Relaxed structures: R-3m GeSb2Te4(0001) on Pmna PdP2O6(210)

4 cells of GeSb2Te4(0001) on 1 of PdP2O6(210), with [1-210] along [001]; the film is strained by +4.3% and −2.6% in the plane and −0.7% along its normal. The learned potential PET-MAD placed the film on the substrate, for up to three pairs of terminations. DFT then relaxed up to 6 Å on each side of the interface, with the rest of the substrate held and the rest of the film rigid, and the same atoms of each slab alone.

The interface (8 Ge, 60 O, 20 P, 10 Pd, 16 Sb and 32 Te atoms), relaxed in r2SCAN+rVV10:
146
Lattice="4.148 0 0 0 15.3867 0 0 0 57.6" pbc="T T F"
O 3.645 0.174 6.911
O 2.579 7.865 6.914
O 1.21 1.699 8.086
O 0.873 9.397 8.091
P 0.17 0.472 8.165
P 1.909 8.164 8.17
O 2.873 3.456 8.684
O 3.355 11.147 8.7
Pd 1.98 5.273 8.761
Pd 0.106 12.961 8.769
O 1.133 7.055 8.893
O 0.948 14.748 8.885
P 2.225 2.192 9.2
P 4.006 9.881 9.208
O 3.31 1.06 9.308
O 2.922 8.748 9.31
O 1.461 2.266 10.499
O 2.866 5.66 10.542
O 0.624 9.95 10.507
O 3.357 13.361 10.54
P 2.071 5.676 11.818
O 1.04 6.885 11.811
P 0.002 13.37 11.817
O 1.033 14.577 11.812
O 1.304 4.465 12.246
O 0.77 12.159 12.239
Pd 2.12 2.647 12.341
Pd 4.107 10.338 12.343
O 2.841 0.791 12.523
O 3.381 8.484 12.523
O 3.111 6.07 12.96
P 0 7.276 12.954
O 3.111 13.763 12.96
P 2.074 14.969 12.954
O 2.841 3.107 14.169
O 0.767 7.267 14.236
O 3.381 10.8 14.169
O 1.307 14.96 14.236
O 1.037 4.303 15.445
O 1.037 11.997 15.445
P 2.074 3.097 15.451
P 0 10.791 15.451
O 1.307 1.889 15.882
O 0.767 9.583 15.882
Pd 2.074 0.05 16.019
Pd 0 7.743 16.019
O 3.381 5.903 16.156
O 2.841 13.596 16.156
O 3.111 3.489 16.592
P 0 4.695 16.586
O 3.111 11.182 16.592
P 2.074 12.389 16.586
O 2.841 0.526 17.801
O 3.381 8.219 17.801
O 0.767 4.686 17.869
O 1.307 12.379 17.869
P 2.074 0.516 19.084
O 1.037 1.723 19.078
P 0 8.21 19.084
O 1.037 9.416 19.078
O 0.733 6.987 19.544
O 1.342 14.68 19.544
O 3.322 3.307 19.642
Pd 4.101 5.129 19.631
O 2.9 11 19.641
Pd 2.122 12.822 19.63
O 3.115 0.923 20.23
P 4.122 2.158 20.186
O 3.107 8.616 20.23
P 2.101 9.851 20.185
O 0.698 2.312 21.484
O 3.285 5.398 21.452
O 1.377 10.005 21.485
O 2.941 13.091 21.451
O 0.937 6.708 22.554
O 1.142 14.402 22.554
P 4.024 5.539 22.743
P 2.203 13.232 22.742
O 3.407 0.65 23.047
O 2.82 8.343 23.046
Pd 3.984 2.518 23.371
O 0.578 4.393 23.417
Pd 2.242 10.211 23.37
O 1.501 12.087 23.416
P 1.953 7.271 23.653
P 0.126 14.964 23.653
O 2.968 6.042 23.835
O 3.259 13.735 23.834
O 1.227 7.561 24.906
O 0.852 15.254 24.906
Te 3.142 2.023 25.848
Te 3.085 9.716 25.847
Te 1.002 5.415 26.52
Te 1.077 13.108 26.52
Sb 1.021 2.91 27.692
Sb 1.057 10.602 27.692
Sb 3.072 6.628 28.25
Sb 3.15 14.32 28.25
Te 3.143 4.334 29.997
Te 3.085 12.027 29.997
Te 1.046 0.383 30.215
Te 1.033 8.077 30.215
Ge 3.11 1.779 31.771
Ge 1.036 5.626 31.771
Ge 3.11 9.472 31.771
Ge 1.036 13.319 31.771
Te 1.039 3.076 33.45
Te 3.113 6.923 33.45
Te 1.039 10.769 33.45
Te 3.113 14.616 33.45
Sb 1.036 0.545 35.446
Sb 3.11 4.391 35.446
Sb 1.036 8.238 35.446
Sb 3.11 12.085 35.446
Te 3.115 1.849 37.124
Te 1.041 5.695 37.124
Te 3.115 9.542 37.124
Te 1.041 13.389 37.124
Te 1.039 2.994 40.066
Te 3.113 6.841 40.066
Te 1.039 10.687 40.066
Te 3.113 14.534 40.066
Sb 1.036 0.448 41.749
Sb 3.11 4.295 41.749
Sb 1.036 8.141 41.749
Sb 3.11 11.988 41.749
Te 3.113 1.765 43.743
Te 1.039 5.611 43.743
Te 3.113 9.458 43.743
Te 1.039 13.305 43.743
Ge 1.036 3.061 45.427
Ge 3.11 6.908 45.427
Ge 1.036 10.754 45.427
Ge 3.11 14.601 45.427
Te 1.039 0.582 47.068
Te 3.113 4.429 47.068
Te 1.039 8.275 47.068
Te 3.113 12.122 47.068
Sb 3.112 1.938 49.068
Sb 1.038 5.785 49.068
Sb 3.112 9.631 49.068
Sb 1.038 13.478 49.068
Te 1.04 3.269 50.745
Te 3.114 7.115 50.745
Te 1.04 10.962 50.745
Te 3.114 14.809 50.745

The strained slab of R-3m GeSb2Te4(0001) alone (8 Ge, 16 Sb and 32 Te atoms), relaxed in r2SCAN+rVV10:
56
Lattice="4.148 0 0 0 15.3867 0 0 0 38.4" pbc="T T F"
Te 3.113 1.557 7.029
Te 1.04 5.403 7.025
Te 3.114 9.248 7.026
Te 1.039 13.095 7.028
Sb 1.037 2.905 8.711
Sb 3.112 6.748 8.71
Sb 1.037 10.594 8.71
Sb 3.111 14.442 8.711
Te 1.038 0.395 10.7
Te 3.112 4.241 10.702
Te 1.039 8.088 10.701
Te 3.112 11.935 10.7
Ge 3.108 1.767 12.373
Ge 1.034 5.614 12.373
Ge 3.108 9.461 12.373
Ge 1.034 13.307 12.373
Te 1.038 3.064 14.052
Te 3.112 6.911 14.052
Te 1.038 10.758 14.052
Te 3.112 14.604 14.052
Sb 1.034 0.533 16.048
Sb 3.108 4.38 16.048
Sb 1.034 8.226 16.048
Sb 3.108 12.073 16.048
Te 3.114 1.837 17.727
Te 1.04 5.684 17.727
Te 3.114 9.53 17.727
Te 1.04 13.377 17.727
Te 1.038 2.982 20.669
Te 3.112 6.829 20.669
Te 1.038 10.676 20.669
Te 3.112 14.523 20.669
Sb 1.035 0.436 22.351
Sb 3.109 4.283 22.351
Sb 1.035 8.13 22.351
Sb 3.109 11.976 22.351
Te 3.112 1.753 24.346
Te 1.038 5.6 24.346
Te 3.112 9.446 24.346
Te 1.038 13.293 24.346
Ge 1.034 3.05 26.029
Ge 3.108 6.896 26.029
Ge 1.034 10.743 26.029
Ge 3.108 14.59 26.029
Te 1.038 0.571 27.67
Te 3.111 4.417 27.67
Te 1.038 8.264 27.67
Te 3.111 12.111 27.67
Sb 3.111 1.926 29.671
Sb 1.037 5.773 29.671
Sb 3.111 9.62 29.671
Sb 1.037 13.466 29.671
Te 1.039 3.257 31.348
Te 3.113 7.104 31.348
Te 1.039 10.951 31.348
Te 3.113 14.797 31.348
